Relaxed structures: Ir2O2F3

Films of Ir2O2F3 were cut with (001) or (110) faces. Each has the bulk's composition, and bare surfaces. Indices refer to the conventional cell of the ordered crystal (C2/c). The in-plane lattice was held at the bulk's, and all atoms relaxed.

Ir2O2F3 (C2/c), relaxed in r2SCAN+D3(BJ):
{"group": "C2/c", "cell": {"a": 12.482, "b": 4.657, "c": 5.478, "beta": 99.38}, "sites": [["F", "4e", 0, 0.0616, 0.25], ["F", "8f", 0.0957, 0.4145, 0.9562], ["Ir", "8f", 0.151, 0.2394, 0.2939], ["O", "8f", 0.2032, 0.0899, 0.6297]]}

The (001) surface of Ir2O2F3 (C2/c), 10.8 Å film, relaxed in r2SCAN+D3(BJ):
28
Lattice="4.6574 0 0 -2.3287 6.2409 0 0 0 23.3873" pbc="T T F"
F -0.141 5.049 6.318
O 0.347 2.519 6.971
Ir 1.159 4.135 7.383
F 2.017 6.049 7.544
Ir 3.619 1.681 7.883
O 2.704 3.371 8.321
F 1.947 0.825 8.731
F 0.431 4.554 9.217
O -0.507 1.912 9.783
Ir -1.221 3.735 10.108
F -2.043 5.583 10.304
Ir 1.121 1.185 10.564
O 1.858 2.979 10.983
F 2.723 0.343 11.458
F -0.394 4.12 11.929
O 0.471 1.484 12.404
Ir 1.207 3.277 12.824
F 2.043 5.121 13.083
Ir 3.549 0.728 13.279
O 2.835 2.551 13.604
F -0.431 6.15 14.171
F 0.381 3.638 14.656
O -0.375 1.092 15.066
Ir 3.367 2.782 15.504
F 2.641 4.655 15.843
Ir 1.169 0.328 16.004
O 1.982 1.944 16.416
F 0.141 5.655 17.07

The (110) surface of Ir2O2F3 (C2/c), 8.7 Å film, relaxed in r2SCAN:
28
Lattice="5.4993 -0.0037 0 -1.0136 6.6006 0 0 0 21.1555" pbc="T T F"
O 0.582 2.425 6.575
F 0.414 6.35 6.573
Ir 0.48 4.207 6.753
O 3.057 2.174 7.562
F 2.226 4.826 7.599
Ir 1.366 1.317 7.892
F -0.664 4.592 8.35
F 5.083 0.405 8.441
Ir 3.153 3.567 8.876
F 2.309 0.134 9.259
O 1.4 2.768 9.278
O 4.177 2.442 10.075
Ir 4.068 0.488 10.203
F 3.126 5.077 10.3
F 0.348 4.818 10.855
Ir 0.42 2.806 10.952
O 0.311 0.852 11.08
O 3.088 0.526 11.877
F 2.179 3.16 11.896
Ir 0.321 6.327 12.28
F 4.904 2.885 12.714
F 4.139 5.303 12.806
Ir 3.122 1.977 13.263
O 1.431 1.12 13.593
F 1.249 5.068 13.556
Ir 2.994 5.688 14.402
O 3.906 0.869 14.58
F 3.06 3.544 14.582

The (110) surface of Ir2O2F3 (C2/c), 8.7 Å film, relaxed in PBEsol:
28
Lattice="5.4924 0 0 -1.0079 6.5772 0 0 0 21.1555" pbc="T T F"
O 0.591 2.441 6.594
F 0.425 6.335 6.576
Ir 0.498 4.221 6.756
O 3.065 2.163 7.576
F 2.286 4.806 7.581
Ir 1.361 1.333 7.896
F 5.079 0.416 8.446
F -0.674 4.558 8.366
Ir 3.154 3.564 8.885
F 2.314 0.14 9.251
O 1.404 2.77 9.287
O 4.172 2.439 10.084
Ir 4.065 0.493 10.204
F 3.124 5.064 10.311
F 0.353 4.799 10.845
Ir 0.42 2.793 10.952
O 0.312 0.847 11.071
O 3.081 0.516 11.868
F 2.17 3.146 11.904
Ir 0.322 6.298 12.271
F 4.898 2.869 12.71
F 4.15 5.305 12.789
Ir 3.123 1.952 13.259
O 1.42 1.122 13.58
F 1.191 5.056 13.575
Ir 2.979 5.641 14.399
O 3.894 0.844 14.562
F 3.051 3.528 14.579

The (110) surface of Ir2O2F3 (C2/c), 8.7 Å film, relaxed in r2SCAN+D3(BJ):
28
Lattice="5.4781 -0.0048 0 -1.011 6.584 0 0 0 21.1555" pbc="T T F"
O 0.572 2.416 6.575
F 0.408 6.336 6.569
Ir 0.474 4.197 6.753
O 3.047 2.171 7.559
F 2.216 4.823 7.602
Ir 1.357 1.311 7.892
F 5.055 0.398 8.438
F -0.651 4.585 8.36
Ir 3.142 3.561 8.875
F 2.293 0.128 9.261
O 1.392 2.761 9.275
O 4.158 2.436 10.076
Ir 4.05 0.483 10.203
F 3.112 5.059 10.306
F 0.347 4.809 10.85
Ir 0.42 2.801 10.952
O 0.312 0.849 11.08
O 3.078 0.523 11.88
F 2.177 3.157 11.895
Ir 0.317 6.307 12.28
F 4.894 2.882 12.717
F 4.11 5.284 12.795
Ir 3.113 1.974 13.264
O 1.423 1.114 13.596
F 1.243 5.046 13.554
Ir 2.985 5.672 14.403
O 3.898 0.869 14.581
F 3.051 3.533 14.587
